Relaxed point defects in GeAlTaO6 (P42nm)

Each is one defect in a periodic cell, named by the atoms that it adds and removes. Nearby atoms may have rearranged, and its site needn't be the most stable one. Unless it was free, the lattice is the bulk crystal's, which may come from another functional.

One interstitial F atom (Al10FGe10O60Ta10, charge -1), loosely relaxed in r2SCAN:
91
Lattice="0 4.5195 8.7794 9.0391 -4.5195 0 4.5195 9.0391 0" pbc="T T T"
Ge 9.037 -0.017 0.003
O 4.347 1.361 1.335
Ta 6.727 -2.304 1.409
O 5.298 -0.859 1.418
O 9.935 -0.889 1.422
O 8.135 0.816 1.428
Ta 6.515 2.135 1.405
Ta 2.366 2.197 1.412
Ta 11.283 2.288 1.411
O 5.392 3.736 1.423
O 9.863 3.681 1.426
O 3.661 5.407 1.424
O 8.16 5.419 1.421
O 12.678 5.375 1.421
Ta 6.84 6.971 1.435
O 5.173 8.066 1.424
F 2.695 0.065 1.677
O 7.661 -1.367 2.927
Al 4.519 0.015 2.886
Al 9.038 -0.017 2.854
O 10.395 1.347 2.923
O 7.631 3.121 2.881
O 3.165 3.168 2.943
Al 8.95 4.481 2.864
Al 4.54 4.581 2.864
O 5.88 5.918 2.919
Al 4.48 9.057 2.888
O 1.275 1.445 2.957
O 10.372 5.875 2.95
O 3.117 7.697 2.964
O 5.938 1.309 3.074
O 7.808 7.508 3.072
O 3.586 0.891 4.285
O 8.176 0.914 4.329
O 0.906 3.632 4.324
O 5.438 3.637 4.314
O 9.921 3.581 4.299
O 8.096 5.326 4.35
O 3.61 5.439 4.31
O 12.64 5.426 4.337
O 9.962 8.134 4.341
O 5.436 8.153 4.299
Ge 2.228 2.267 4.352
Ge 6.841 2.283 4.364
Ge 11.275 2.255 4.357
Ge 6.775 6.715 4.372
Ge 11.306 6.779 4.356
Ta 9.038 -0.004 5.803
O 5.931 1.41 5.815
O 10.458 1.403 5.827
O 3.104 3.108 5.8
O 7.65 3.09 5.838
Ta 4.512 4.507 5.777
Ta 9.076 4.5 5.815
O 5.915 5.937 5.819
O 10.458 5.918 5.806
O 3.101 7.637 5.814
O 7.638 7.623 5.803
O 12.139 7.644 5.817
Ta 4.538 9.011 5.806
Ta 9.052 9.048 5.8
O 5.918 10.452 5.815
O 8.137 0.906 7.337
Al 6.774 2.243 7.272
O 0.891 3.619 7.335
O 5.42 3.592 7.283
O 3.635 5.443 7.327
O 8.215 5.426 7.306
Al 2.257 6.794 7.28
Al 6.865 6.797 7.254
Al 11.278 6.779 7.266
O 9.89 8.122 7.329
O 5.419 8.158 7.342
O 8.109 9.917 7.317
O 3.627 9.966 7.319
Al 6.77 11.287 7.274
O 9.933 3.589 7.352
O 6.049 5.774 8.51
O 3.208 3.169 8.616
O 7.652 3.161 8.722
Ge 4.601 4.558 8.688
O 1.366 5.858 8.719
O 10.389 5.867 8.723
O 3.141 7.735 8.704
O 12.145 7.707 8.672
Ge 13.531 9.032 8.747
O 5.905 10.443 8.741
O 10.362 10.379 8.697
O 7.631 7.655 8.753
Ge 8.934 9.003 8.77
Ge 4.542 9.121 8.754

One interstitial F atom (Al10FGe10O60Ta10, charge +1), loosely relaxed in r2SCAN:
91
Lattice="0 4.5195 8.7794 9.0391 -4.5195 0 4.5195 9.0391 0" pbc="T T T"
O 5.238 3.469 1.321
Ta 6.785 -2.265 1.404
O 9.882 -0.879 1.407
O 5.386 -0.838 1.407
O 3.655 0.83 1.405
O 8.196 0.837 1.412
Ta 2.15 2.141 1.398
Ta 6.797 2.23 1.4
Ta 11.281 2.241 1.401
O 9.906 3.676 1.416
O 3.64 5.306 1.377
O 8.255 5.443 1.384
O 12.72 5.363 1.411
O 5.386 8.171 1.375
Ta 6.884 6.876 1.515
O 5.979 5.314 2.415
Al 4.403 4.325 2.808
O 7.681 -1.354 2.93
Al 4.58 0.048 2.872
Al 9.042 -0.013 2.866
O 5.901 1.374 2.946
O 10.397 1.357 2.92
O 3.102 3.081 2.905
O 7.69 3.183 2.905
Al 9.047 4.534 2.861
O 10.393 5.897 2.934
O 3.18 7.668 2.927
Al 4.499 9.017 2.877
O 1.324 1.325 2.951
O 7.779 7.715 2.973
O 5.656 6.482 3.211
O 3.612 0.906 4.321
O 8.141 0.919 4.305
Ge 6.811 2.297 4.342
Ge 11.309 2.258 4.336
O 0.902 3.606 4.298
O 5.423 3.612 4.287
O 9.951 3.629 4.305
O 3.606 5.378 4.253
O 12.63 5.429 4.302
O 8.104 5.462 4.304
Ge 11.294 6.801 4.35
O 9.964 8.163 4.331
Ge 2.249 2.257 4.364
O 5.522 8.285 4.41
Ge 6.902 6.905 4.517
Ta 9.037 0 5.782
O 5.957 1.446 5.802
O 10.457 1.4 5.774
O 3.137 3.135 5.777
O 7.637 3.141 5.794
Ta 9.053 4.534 5.796
Ta 4.544 4.569 5.762
O 10.449 5.944 5.805
O 3.137 7.62 5.789
O 12.166 7.616 5.81
Ta 4.495 9.103 5.801
Ta 9.096 9.122 5.812
O 5.923 10.496 5.84
O 5.948 5.976 5.852
O 7.693 7.678 5.93
Al 2.238 6.749 7.221
Al 6.838 11.375 7.224
O 8.131 0.896 7.301
Al 6.798 2.292 7.258
O 0.899 3.608 7.311
O 5.414 3.616 7.302
O 9.932 3.608 7.295
O 3.618 5.404 7.308
O 8.154 5.43 7.325
Al 6.782 6.797 7.313
Al 11.289 6.792 7.263
O 5.399 8.161 7.35
O 9.962 8.164 7.33
O 8.154 9.978 7.33
O 3.611 9.938 7.375
O 1.318 5.834 8.646
F 5.924 10.43 8.625
O 3.15 3.163 8.705
O 7.694 3.167 8.693
Ge 4.537 4.52 8.722
Ge 9.041 4.504 8.731
O 5.906 5.841 8.684
O 10.384 5.869 8.695
O 3.052 7.6 8.67
O 7.688 7.721 8.738
O 12.202 7.674 8.704
Ge 4.348 8.859 8.726
Ge 13.529 9.011 8.718
Ge 9.067 9.06 8.74
O 10.422 10.403 8.687
